Relaxed structures from a DFT study of the bcc Mo(110) / 7.8 N atoms per nm² / fcc Cu(111) junction

They can include metastable forms and reference structures, such as a clean host or a free molecule. Learned potentials proposed many of the starting structures, and made any amorphous part.

The stack (Cu70Mo55N6), relaxed in r2SCAN under constraints:
131
Lattice="6.7783 0 0 -0.1807 11.4158 0 0 0 33" pbc="T T F"
Mo 2.149 0.519 6.5
Mo 6.446 1.557 6.5
Mo 3.964 2.595 6.5
Mo 1.483 3.632 6.5
Mo 5.78 4.67 6.5
Mo 3.299 5.708 6.5
Mo 0.818 6.746 6.5
Mo 5.115 7.783 6.5
Mo 2.633 8.821 6.5
Mo 0.152 9.859 6.5
Mo 4.449 10.897 6.5
Mo 0 0 8.729
Mo 4.297 1.038 8.729
Mo 1.816 2.076 8.729
Mo 6.113 3.113 8.729
Mo 3.632 4.151 8.729
Mo 1.15 5.189 8.729
Mo 5.447 6.227 8.729
Mo 2.966 7.265 8.729
Mo 0.485 8.302 8.729
Mo 4.782 9.34 8.729
Mo 2.301 10.378 8.729
Mo 3.929 2.593 10.941
Mo 1.485 3.627 10.926
Mo 5.742 4.666 10.898
Mo 3.269 5.698 10.923
Mo 0.834 6.756 10.936
Mo 2.157 0.518 10.99
Mo 6.455 1.552 10.951
Mo 5.129 7.8 10.955
Mo 2.673 8.826 11.007
Mo 0.191 9.869 11.009
Mo 4.474 10.899 10.991
Mo 6.003 3.106 13.048
Mo 1.113 5.151 13.043
Mo 5.399 6.214 13.035
Mo 4.304 1.101 13.207
Mo 0.614 8.249 13.24
Mo 0.017 0.066 13.307
Mo 1.86 2.156 13.257
Mo 3.681 4.225 13.263
Mo 3.062 7.231 13.308
Mo 4.913 9.329 13.279
Mo 2.375 10.412 13.297
N 0.701 3.524 14.384
N 0.1 6.414 14.404
N 2.509 5.509 14.518
N 5.044 9.382 15.343
N 6.757 0.105 15.396
N 2.417 10.439 15.369
Mo 6.606 2.048 15.52
Mo 0.509 9.645 15.502
Mo 4.519 11.298 15.463
Mo 2.186 0.913 15.572
Mo 4.137 2.737 15.573
Mo 6.123 4.783 15.575
Mo 5.729 7.568 15.6
Mo 3.158 8.626 15.581
Mo 1.995 3.902 15.872
Mo 3.924 5.78 15.927
Mo 1.477 6.783 15.855
Cu 3.659 0.971 17.828
Cu 6.084 0.15 17.883
Cu 1.219 1.833 17.894
Cu 5.55 2.599 17.902
Cu 4.311 7.481 17.934
Cu 0.587 4.23 18.009
Cu -0.035 6.614 17.955
Cu 1.932 8.311 17.962
Cu 6.354 9.065 17.974
Cu 3.957 9.943 17.994
Cu 1.522 10.759 17.977
Cu 3.14 3.381 18.085
Cu 4.957 4.978 18.094
Cu 2.453 5.788 18.078
Cu 0.67 0.395 20
Cu 5.019 1.192 19.978
Cu 2.596 1.982 20.041
Cu 0.154 2.813 20.04
Cu 5.834 7.718 20.04
Cu 3.416 8.542 20.035
Cu 0.996 9.363 20.05
Cu 5.366 10.172 20.015
Cu 2.927 10.991 20.02
Cu 4.526 3.611 20.115
Cu 2.053 4.423 20.105
Cu 6.406 5.268 20.102
Cu 3.952 6.081 20.083
Cu 1.49 6.912 20.056
Cu 2.089 0.607 22.102
Cu 6.435 1.425 22.093
Cu 4.01 2.23 22.119
Cu 1.577 3.045 22.124
Cu 5.935 3.873 22.138
Cu 3.492 4.689 22.132
Cu 1.063 5.512 22.13
Cu 5.398 6.33 22.127
Cu 2.958 7.148 22.111
Cu 0.518 7.963 22.113
Cu 4.866 8.778 22.101
Cu 2.434 9.591 22.105
Cu -0.002 10.406 22.102
Cu 4.349 11.216 22.086
Cu 5.959 0.036 24.169
Cu 3.525 0.852 24.169
Cu 1.091 1.667 24.169
Cu 5.436 2.483 24.169
Cu 3.002 3.298 24.169
Cu 0.569 4.113 24.169
Cu 4.913 4.929 24.169
Cu 2.479 5.744 24.169
Cu 0.046 6.56 24.169
Cu 4.39 7.375 24.169
Cu 1.956 8.191 24.169
Cu 6.301 9.006 24.169
Cu 3.867 9.821 24.169
Cu 1.434 10.637 24.169
Cu 0.611 0.271 26.235
Cu 4.956 1.086 26.235
Cu 2.522 1.902 26.235
Cu 0.088 2.717 26.235
Cu 4.433 3.532 26.235
Cu 1.999 4.348 26.235
Cu 6.344 5.163 26.235
Cu 3.91 5.979 26.235
Cu 1.476 6.794 26.235
Cu 5.821 7.609 26.235
Cu 3.387 8.425 26.235
Cu 0.953 9.24 26.235
Cu 5.298 10.056 26.235
Cu 2.864 10.871 26.235

The stack (Cu70Mo55N6), relaxed in r2SCAN under constraints:
131
Lattice="6.7783 0 0 -0.1807 11.4158 0 0 0 33" pbc="T T F"
Mo 2.149 0.519 6.5
Mo 6.446 1.557 6.5
Mo 3.964 2.595 6.5
Mo 1.483 3.632 6.5
Mo 5.78 4.67 6.5
Mo 3.299 5.708 6.5
Mo 0.818 6.746 6.5
Mo 5.115 7.783 6.5
Mo 2.633 8.821 6.5
Mo 0.152 9.859 6.5
Mo 4.449 10.897 6.5
Mo 0 0 8.729
Mo 4.297 1.038 8.729
Mo 1.816 2.076 8.729
Mo 6.113 3.113 8.729
Mo 3.632 4.151 8.729
Mo 1.15 5.189 8.729
Mo 5.447 6.227 8.729
Mo 2.966 7.265 8.729
Mo 0.485 8.302 8.729
Mo 4.782 9.34 8.729
Mo 2.301 10.378 8.729
Mo 1.478 3.631 10.949
Mo 5.767 4.668 10.95
Mo 0.805 6.76 10.944
Mo 5.109 7.782 10.935
Mo 0.157 9.861 10.947
Mo 2.166 0.507 10.95
Mo 6.447 1.545 10.955
Mo 3.977 2.591 10.961
Mo 3.289 5.699 10.962
Mo 2.632 8.815 10.966
Mo 4.458 10.892 10.954
Mo 1.832 2.042 13.135
Mo 4.314 1.015 13.242
Mo 6.112 3.12 13.203
Mo 3.631 4.133 13.214
Mo 1.121 5.222 13.167
Mo 5.393 6.253 13.187
Mo 2.964 7.317 13.171
Mo 0.462 8.289 13.184
Mo 4.8 9.344 13.178
Mo 2.298 10.366 13.197
Mo -0.138 11.402 13.193
N 6.206 3.081 15.207
N 1.125 5.236 15.178
N 4.338 1.045 15.277
Mo 1.463 3.247 15.422
Mo 3.124 5.689 15.359
Mo 2.665 8.813 15.435
Mo 0.182 9.834 15.424
Mo 2.362 0.622 15.452
Mo 5.062 7.759 15.537
Mo 4.456 10.497 15.506
Mo 6.392 1.155 15.619
Mo 5.938 5.044 15.556
Mo 0.84 7.169 15.605
Mo 4.205 2.963 15.716
N 2.847 4.084 16.638
N 4.638 6.076 16.584
N 0.696 11.341 16.613
Cu 6.378 8.568 17.838
Cu 1.994 7.754 17.923
Cu 3.969 9.367 17.861
Cu 1.615 10.151 17.881
Cu 5.825 11.014 17.911
Cu 3.638 0.411 17.957
Cu 1.146 1.33 17.973
Cu 0.074 6.155 18.031
Cu 5.463 2.071 18.06
Cu 3.035 2.818 18.122
Cu 0.522 3.7 18.067
Cu 4.971 4.5 18.061
Cu 2.428 5.335 18.103
Cu 4.379 7.001 18.19
Cu 2.146 0.189 20.025
Cu 0.56 7.55 20.05
Cu 2.504 9.165 20.011
Cu 0.077 9.975 19.998
Cu 4.421 10.784 20.024
Cu 6.489 0.994 20.067
Cu 4.036 1.806 20.109
Cu 1.585 2.638 20.106
Cu 5.925 3.454 20.129
Cu 3.509 4.285 20.129
Cu 1.055 5.092 20.124
Cu 5.427 5.9 20.138
Cu 2.965 6.727 20.127
Cu 4.941 8.373 20.069
Cu 3.562 0.417 22.133
Cu 1.13 1.236 22.143
Cu 1.985 7.79 22.145
Cu 6.343 8.6 22.136
Cu 3.901 9.407 22.128
Cu 1.473 10.221 22.113
Cu 5.818 11.023 22.125
Cu 5.474 2.051 22.154
Cu 3.037 2.873 22.162
Cu 0.603 3.692 22.168
Cu 4.948 4.513 22.179
Cu 2.511 5.331 22.173
Cu 0.084 6.158 22.164
Cu 4.424 6.97 22.164
Cu 4.985 0.674 24.204
Cu 2.552 1.49 24.204
Cu 0.118 2.305 24.204
Cu 4.462 3.121 24.204
Cu 2.029 3.936 24.204
Cu 6.373 4.752 24.204
Cu 3.939 5.567 24.204
Cu 1.506 6.382 24.204
Cu 5.85 7.198 24.204
Cu 3.417 8.013 24.204
Cu 0.983 8.829 24.204
Cu 5.327 9.644 24.204
Cu 2.894 10.459 24.204
Cu 0.46 11.275 24.204
Cu 2.071 0.093 26.27
Cu 6.416 0.909 26.27
Cu 3.982 1.724 26.27
Cu 1.548 2.54 26.27
Cu 5.893 3.355 26.27
Cu 3.459 4.171 26.27
Cu 1.026 4.986 26.27
Cu 5.37 5.801 26.27
Cu 2.936 6.617 26.27
Cu 0.503 7.432 26.27
Cu 4.847 8.248 26.27
Cu 2.414 9.063 26.27
Cu -0.02 9.878 26.27
Cu 4.324 10.694 26.27

The stack (Cu71Mo54N6), relaxed in r2SCAN under constraints:
131
Lattice="6.7783 0 0 -0.1807 11.4158 0 0 0 33" pbc="T T F"
Mo 2.149 0.519 6.5
Mo 6.446 1.557 6.5
Mo 3.964 2.595 6.5
Mo 1.483 3.632 6.5
Mo 5.78 4.67 6.5
Mo 3.299 5.708 6.5
Mo 0.818 6.746 6.5
Mo 5.115 7.783 6.5
Mo 2.633 8.821 6.5
Mo 0.152 9.859 6.5
Mo 4.449 10.897 6.5
Mo 0 0 8.729
Mo 4.297 1.038 8.729
Mo 1.816 2.076 8.729
Mo 6.113 3.113 8.729
Mo 3.632 4.151 8.729
Mo 1.15 5.189 8.729
Mo 5.447 6.227 8.729
Mo 2.966 7.265 8.729
Mo 0.485 8.302 8.729
Mo 4.782 9.34 8.729
Mo 2.301 10.378 8.729
Mo 6.433 1.548 10.925
Mo 3.962 2.593 10.945
Mo 1.491 3.635 10.949
Mo 0.195 9.843 10.933
Mo 4.395 10.902 10.922
Mo 2.133 0.504 10.968
Mo 5.783 4.685 10.954
Mo 3.299 5.724 10.977
Mo 0.825 6.753 10.974
Mo 5.128 7.78 10.966
Mo 2.626 8.822 11.009
Mo 4.857 9.38 13.04
Mo 6.48 11.353 13.041
Mo 6.176 3.121 13.129
Mo 4.292 1.089 13.25
Mo 1.835 2.05 13.177
Mo 3.632 4.127 13.17
Mo 1.172 5.209 13.205
Mo 5.456 6.22 13.205
Mo 2.951 7.245 13.254
Mo 2.295 10.389 13.339
Mo 0.457 8.269 13.36
N 1.17 0.31 14.557
N 3.62 9.214 14.623
Mo 6.43 1.589 15.24
N 3.757 4.029 15.188
N 4.477 1.227 15.304
Mo 5.731 4.483 15.272
Mo 5.037 7.892 15.386
Mo 1.821 3.531 15.485
Mo 3.356 5.966 15.53
N 0.226 8.271 15.456
Mo 0.847 6.372 15.605
Mo 0.209 10.255 15.726
Mo 4.446 10.697 15.716
Mo 2.522 0.958 15.783
Mo 2.227 8.651 15.856
Cu 4.316 2.737 16.494
N 0.503 4.619 16.56
Cu 0.229 3.112 17.811
Cu 0.88 0.713 17.861
Cu 4.314 6.55 17.9
Cu 6.266 8.114 17.932
Cu 3.816 8.937 17.914
Cu 2.35 4.852 17.977
Cu 1.909 7.251 18.046
Cu 2.656 2.376 18.117
Cu 6.647 5.691 18.089
Cu 1.362 9.749 18.079
Cu 5.672 10.506 18.05
Cu 3.202 11.332 18.054
Cu 5.272 1.462 18.162
Cu 4.708 4.136 18.242
Cu 2.364 0.977 20.108
Cu -0.023 1.828 20.068
Cu 4.258 2.627 20.139
Cu 1.82 3.484 20.105
Cu 6.216 4.264 20.139
Cu 3.715 5.139 20.133
Cu 1.328 5.913 20.119
Cu 5.67 6.722 20.068
Cu 3.266 7.556 20.088
Cu 0.822 8.343 20.087
Cu 5.177 9.146 20.088
Cu 2.753 9.955 20.122
Cu 0.299 10.796 20.105
Cu 4.82 0.156 20.156
Cu 6.256 0.439 22.172
Cu 3.808 1.244 22.181
Cu 1.38 2.067 22.165
Cu 5.726 2.874 22.171
Cu 3.284 3.701 22.173
Cu 0.854 4.515 22.191
Cu 5.195 5.327 22.165
Cu 2.756 6.155 22.181
Cu 0.321 6.961 22.168
Cu 4.678 7.767 22.161
Cu 2.237 8.584 22.175
Cu 6.589 9.401 22.164
Cu 4.161 10.206 22.189
Cu 1.725 11.028 22.174
Cu 0.894 0.674 24.229
Cu 5.239 1.489 24.229
Cu 2.805 2.305 24.229
Cu 0.371 3.12 24.229
Cu 4.716 3.936 24.229
Cu 2.282 4.751 24.229
Cu 6.627 5.566 24.229
Cu 4.193 6.382 24.229
Cu 1.759 7.197 24.229
Cu 6.104 8.013 24.229
Cu 3.67 8.828 24.229
Cu 1.236 9.644 24.229
Cu 5.581 10.459 24.229
Cu 3.147 11.274 24.229
Cu 4.758 0.093 26.295
Cu 2.325 0.908 26.295
Cu 6.669 1.724 26.295
Cu 4.236 2.539 26.295
Cu 1.802 3.355 26.295
Cu 6.146 4.17 26.295
Cu 3.713 4.985 26.295
Cu 1.279 5.801 26.295
Cu 5.623 6.616 26.295
Cu 3.19 7.432 26.295
Cu 0.756 8.247 26.295
Cu 5.101 9.062 26.295
Cu 2.667 9.878 26.295
Cu 0.233 10.693 26.295

The stack (Cu70Mo55N6), relaxed in r2SCAN under constraints:
131
Lattice="6.7783 0 0 -0.1807 11.4158 0 0 0 33" pbc="T T F"
Mo 2.149 0.519 6.5
Mo 6.446 1.557 6.5
Mo 3.964 2.595 6.5
Mo 1.483 3.632 6.5
Mo 5.78 4.67 6.5
Mo 3.299 5.708 6.5
Mo 0.818 6.746 6.5
Mo 5.115 7.783 6.5
Mo 2.633 8.821 6.5
Mo 0.152 9.859 6.5
Mo 4.449 10.897 6.5
Mo 0 0 8.729
Mo 4.297 1.038 8.729
Mo 1.816 2.076 8.729
Mo 6.113 3.113 8.729
Mo 3.632 4.151 8.729
Mo 1.15 5.189 8.729
Mo 5.447 6.227 8.729
Mo 2.966 7.265 8.729
Mo 0.485 8.302 8.729
Mo 4.782 9.34 8.729
Mo 2.301 10.378 8.729
Mo 5.826 4.686 10.938
Mo 0.19 9.846 10.93
Mo 4.39 10.894 10.926
Mo 2.125 0.506 10.987
Mo 6.446 1.568 10.951
Mo 3.953 2.583 10.959
Mo 1.483 3.625 10.961
Mo 3.295 5.73 10.953
Mo 0.826 6.741 10.986
Mo 5.121 7.777 10.956
Mo 2.621 8.821 10.996
Mo 3.753 4.204 13.028
Mo 4.865 9.38 13.032
Mo 6.456 11.382 13.032
Mo 4.28 1.047 13.19
Mo 6.084 3.094 13.216
Mo 5.458 6.208 13.201
Mo 1.819 2.06 13.348
Mo 1.166 5.146 13.284
Mo 2.948 7.297 13.277
Mo 0.435 8.258 13.334
Mo 2.275 10.408 13.357
N 2.374 3.814 14.414
N 1.16 0.361 14.511
N 3.55 8.981 14.506
Mo 6.302 1.513 15.428
Mo 5.662 4.628 15.38
Mo 4.994 7.761 15.417
N 0.214 8.253 15.418
Mo 3.874 2.841 15.479
Mo 3.322 5.677 15.49
Mo 4.38 10.639 15.536
Mo 0.109 10.204 15.559
Mo 0.842 6.4 15.662
Mo 2.421 0.684 15.948
Mo 1.205 3.397 15.926
Mo 2.221 8.654 15.891
N 4.5 1.11 16.329
N 0.294 4.891 16.872
Cu 4.362 4.442 17.846
Cu 3.921 6.946 17.807
Cu 5.979 8.577 17.932
Cu 0.763 1.22 17.957
Cu 5.079 1.981 18.004
Cu 2.619 2.759 18.046
Cu 2.054 5.252 17.981
Cu 3.61 9.359 17.965
Cu 1.215 10.166 17.982
Cu 5.588 10.955 17.975
Cu 6.225 6.167 18.063
Cu 1.568 7.659 18.165
Cu 3.282 0.299 18.285
Cu 0.032 3.612 18.296
Cu 3.522 5.534 20.009
Cu 2.183 1.432 20.146
Cu 4.1 3.069 20.057
Cu 1.656 3.878 20.142
Cu 1.065 6.297 20.136
Cu 5.406 7.2 20.07
Cu 3.026 7.964 20.099
Cu 0.574 8.779 20.105
Cu 4.948 9.626 20.08
Cu 0.119 11.216 20.089
Cu 4.679 0.617 20.177
Cu 6.516 2.217 20.162
Cu 5.905 4.744 20.184
Cu 2.518 10.363 20.177
Cu 1.687 0.045 22.19
Cu 6.05 0.855 22.213
Cu 3.607 1.685 22.182
Cu 1.17 2.495 22.193
Cu 5.5 3.308 22.192
Cu 3.09 4.13 22.156
Cu 0.63 4.933 22.199
Cu 4.952 5.779 22.177
Cu 2.541 6.566 22.158
Cu 0.095 7.382 22.173
Cu 4.451 8.214 22.165
Cu 2.011 9 22.193
Cu 6.367 9.831 22.172
Cu 3.942 10.649 22.199
Cu 3.107 0.284 24.239
Cu 0.673 1.099 24.239
Cu 5.018 1.914 24.239
Cu 2.584 2.73 24.239
Cu 0.15 3.545 24.239
Cu 4.495 4.361 24.239
Cu 2.061 5.176 24.239
Cu 6.406 5.991 24.239
Cu 3.972 6.807 24.239
Cu 1.538 7.622 24.239
Cu 5.883 8.438 24.239
Cu 3.449 9.253 24.239
Cu 1.016 10.068 24.239
Cu 5.36 10.884 24.239
Cu 4.538 0.518 26.304
Cu 2.104 1.333 26.304
Cu 6.449 2.149 26.304
Cu 4.015 2.964 26.304
Cu 1.581 3.78 26.304
Cu 5.926 4.595 26.304
Cu 3.492 5.41 26.304
Cu 1.058 6.226 26.304
Cu 5.403 7.041 26.304
Cu 2.969 7.857 26.304
Cu 0.535 8.672 26.304
Cu 4.88 9.487 26.304
Cu 2.446 10.303 26.304
Cu 0.012 11.118 26.304

The stack (Cu70Mo55N6), relaxed in r2SCAN under constraints:
131
Lattice="6.7783 0 0 -0.1807 11.4158 0 0 0 33" pbc="T T F"
Mo 2.149 0.519 6.5
Mo 6.446 1.557 6.5
Mo 3.964 2.595 6.5
Mo 1.483 3.632 6.5
Mo 5.78 4.67 6.5
Mo 3.299 5.708 6.5
Mo 0.818 6.746 6.5
Mo 5.115 7.783 6.5
Mo 2.633 8.821 6.5
Mo 0.152 9.859 6.5
Mo 4.449 10.897 6.5
Mo 0 0 8.729
Mo 4.297 1.038 8.729
Mo 1.816 2.076 8.729
Mo 6.113 3.113 8.729
Mo 3.632 4.151 8.729
Mo 1.15 5.189 8.729
Mo 5.447 6.227 8.729
Mo 2.966 7.265 8.729
Mo 0.485 8.302 8.729
Mo 4.782 9.34 8.729
Mo 2.301 10.378 8.729
Mo 5.743 4.642 10.922
Mo 3.253 5.694 10.919
Mo 0.819 6.765 10.936
Mo 5.119 7.788 10.914
Mo 2.169 0.518 10.992
Mo 6.478 1.552 10.983
Mo 3.993 2.603 11.003
Mo 1.49 3.627 10.987
Mo 2.62 8.814 10.951
Mo 0.181 9.863 10.968
Mo 4.479 10.918 10.967
Mo 5.36 6.196 13.026
Mo 4.708 9.291 13.046
Mo 1.047 5.222 13.054
Mo 4.361 1.064 13.22
Mo 1.899 2.087 13.25
Mo 3.018 7.239 13.221
Mo 0.595 8.366 13.238
Mo 2.402 10.412 13.247
Mo 6.153 3.115 13.317
Mo 3.619 4.21 13.284
Mo -0.092 11.411 13.312
N -0.033 6.744 14.399
N 6.123 9.632 14.45
N 2.349 5.423 14.563
Mo 2.498 0.86 15.546
Mo 6.617 1.288 15.53
Mo 4.202 2.915 15.543
N 6.293 3.208 15.455
Mo 1.629 3.69 15.494
Mo 6.014 5.144 15.475
Mo 2.976 8.614 15.519
Mo 4.631 10.688 15.48
Mo 5.566 7.963 15.629
Mo 0.782 10.029 15.782
Mo 3.749 5.842 15.919
Mo 1.348 6.827 15.881
N 4.551 1.095 16.37
N 2.729 10.456 16.41
Cu 1.153 2.085 17.852
Cu 3.005 3.753 17.871
Cu 0.606 4.562 17.909
Cu 4.232 7.702 17.911
Cu 6.158 9.364 17.903
Cu 5.961 0.383 17.97
Cu 5.526 2.905 18.047
Cu 6.633 6.929 17.975
Cu 1.747 8.509 17.991
Cu 3.582 1.34 18.079
Cu 4.927 5.244 18.09
Cu 3.778 10.129 18.06
Cu 1.405 11.095 18.064
Cu 2.417 6.133 18.159
Cu 2.487 2.292 20.039
Cu 0.094 3.12 20.041
Cu 5.735 8.004 20.045
Cu 5.24 10.436 20.049
Cu 0.566 0.685 20.057
Cu 4.956 1.474 20.098
Cu 4.391 3.892 20.08
Cu 1.977 4.715 20.1
Cu 6.33 5.537 20.097
Cu 3.892 6.35 20.113
Cu 1.385 7.181 20.111
Cu 3.3 8.787 20.067
Cu 0.881 9.641 20.05
Cu 2.836 11.274 20.089
Cu 4.437 0.077 22.145
Cu 1.997 0.894 22.131
Cu 6.354 1.716 22.139
Cu 3.909 2.517 22.141
Cu 1.481 3.331 22.137
Cu 5.825 4.149 22.136
Cu 5.311 6.606 22.145
Cu 2.865 7.417 22.141
Cu 0.417 8.246 22.135
Cu 4.767 9.052 22.131
Cu 2.334 9.867 22.133
Cu -0.1 10.685 22.125
Cu 3.398 4.964 22.151
Cu 0.963 5.781 22.158
Cu 5.86 0.317 24.196
Cu 3.427 1.132 24.196
Cu 0.993 1.948 24.196
Cu 5.337 2.763 24.196
Cu 2.904 3.579 24.196
Cu 0.47 4.394 24.196
Cu 4.815 5.209 24.196
Cu 2.381 6.025 24.196
Cu -0.053 6.84 24.196
Cu 4.292 7.656 24.196
Cu 1.858 8.471 24.196
Cu 6.203 9.287 24.196
Cu 3.769 10.102 24.196
Cu 1.335 10.917 24.196
Cu 0.513 0.551 26.261
Cu 4.857 1.367 26.261
Cu 2.424 2.182 26.261
Cu -0.01 2.998 26.261
Cu 4.334 3.813 26.261
Cu 1.901 4.628 26.261
Cu 6.245 5.444 26.261
Cu 3.812 6.259 26.261
Cu 1.378 7.075 26.261
Cu 5.722 7.89 26.261
Cu 3.289 8.705 26.261
Cu 0.855 9.521 26.261
Cu 5.2 10.336 26.261
Cu 2.766 11.152 26.261

The stack (Cu70Mo55N6), relaxed in r2SCAN under constraints:
131
Lattice="6.7783 0 0 -0.1807 11.4158 0 0 0 33" pbc="T T F"
Mo 2.149 0.519 6.5
Mo 6.446 1.557 6.5
Mo 3.964 2.595 6.5
Mo 1.483 3.632 6.5
Mo 5.78 4.67 6.5
Mo 3.299 5.708 6.5
Mo 0.818 6.746 6.5
Mo 5.115 7.783 6.5
Mo 2.633 8.821 6.5
Mo 0.152 9.859 6.5
Mo 4.449 10.897 6.5
Mo 0 0 8.729
Mo 4.297 1.038 8.729
Mo 1.816 2.076 8.729
Mo 6.113 3.113 8.729
Mo 3.632 4.151 8.729
Mo 1.15 5.189 8.729
Mo 5.447 6.227 8.729
Mo 2.966 7.265 8.729
Mo 0.485 8.302 8.729
Mo 4.782 9.34 8.729
Mo 2.301 10.378 8.729
Mo 5.768 4.675 10.949
Mo 3.297 5.704 10.944
Mo 5.123 7.781 10.934
Mo 2.153 0.512 10.955
Mo 6.439 1.559 10.96
Mo 3.955 2.6 10.956
Mo 1.47 3.637 10.952
Mo 0.818 6.747 10.959
Mo 2.651 8.813 10.952
Mo 0.167 9.858 10.953
Mo 4.452 10.891 10.971
Mo 4.308 1.062 13.18
Mo 1.796 2.075 13.151
Mo 6.097 3.158 13.195
Mo 3.58 4.17 13.207
Mo 1.153 5.221 13.176
Mo 5.433 6.23 13.18
Mo 2.992 7.28 13.173
Mo 0.507 8.272 13.167
Mo 4.837 9.321 13.221
Mo 2.293 10.353 13.242
Mo -0.173 11.392 13.192
N 4.314 1.086 15.214
N 6.087 3.111 15.23
N 2.293 10.365 15.317
Mo 2.343 0.915 15.425
Mo 1.302 3.619 15.436
Mo 3.25 5.744 15.44
Mo 0.83 6.793 15.415
Mo 0.347 9.77 15.44
Mo 6.313 1.144 15.493
Mo 5.836 5.071 15.53
Mo 5.202 7.743 15.472
Mo 4.376 10.509 15.502
Mo 2.74 8.443 15.557
Mo 4.086 3.048 15.658
N 1.123 1.816 16.612
N 2.764 4.2 16.65
N 6.018 10.9 16.673
Cu 1.614 5.707 17.824
Cu 6.009 6.55 17.811
Cu 3.569 7.303 17.814
Cu 1.101 8.165 17.766
Cu 4.161 4.874 17.945
Cu 5.389 8.971 17.852
Cu 6.475 4.121 18.05
Cu 2.991 9.771 17.992
Cu 2.631 0.801 18.135
Cu 5.021 0.022 18.153
Cu 4.561 2.426 18.198
Cu 2.098 3.24 18.203
Cu 0.562 10.544 18.154
Cu 0.146 1.678 18.251
Cu 2.131 7.123 19.942
Cu 0.227 5.524 20.028
Cu 4.57 6.309 19.992
Cu 6.465 7.947 19.953
Cu 4.04 8.726 20.024
Cu 5.067 3.877 20.128
Cu 2.647 4.708 20.081
Cu 1.592 9.532 20.079
Cu 5.904 10.35 20.149
Cu 3.462 11.17 20.136
Cu 1.215 0.571 20.184
Cu 5.556 1.392 20.214
Cu 3.121 2.223 20.199
Cu 0.699 3.067 20.194
Cu 5.565 5.27 22.141
Cu 3.13 6.082 22.127
Cu 0.697 6.893 22.099
Cu 5.047 7.691 22.118
Cu 2.606 8.496 22.12
Cu 6.581 0.338 22.212
Cu 4.138 1.16 22.207
Cu 1.709 1.984 22.215
Cu 6.055 2.812 22.2
Cu 3.635 3.636 22.179
Cu 1.211 4.458 22.169
Cu 0.166 9.307 22.156
Cu 4.491 10.121 22.17
Cu 2.06 10.937 22.186
Cu 5.172 0.117 24.223
Cu 2.738 0.933 24.223
Cu 0.304 1.748 24.223
Cu 4.649 2.563 24.223
Cu 2.215 3.379 24.223
Cu 6.56 4.194 24.223
Cu 4.126 5.01 24.223
Cu 1.692 5.825 24.223
Cu 6.037 6.64 24.223
Cu 3.603 7.456 24.223
Cu 1.17 8.271 24.223
Cu 5.514 9.087 24.223
Cu 3.08 9.902 24.223
Cu 0.647 10.717 24.223
Cu 1.308 0.698 26.288
Cu 5.652 1.514 26.288
Cu 3.218 2.329 26.288
Cu 0.785 3.144 26.288
Cu 5.129 3.96 26.288
Cu 2.696 4.775 26.288
Cu 0.262 5.591 26.288
Cu 4.606 6.406 26.288
Cu 2.173 7.221 26.288
Cu 6.517 8.037 26.288
Cu 4.083 8.852 26.288
Cu 1.65 9.668 26.288
Cu 5.994 10.483 26.288
Cu 3.561 11.299 26.288
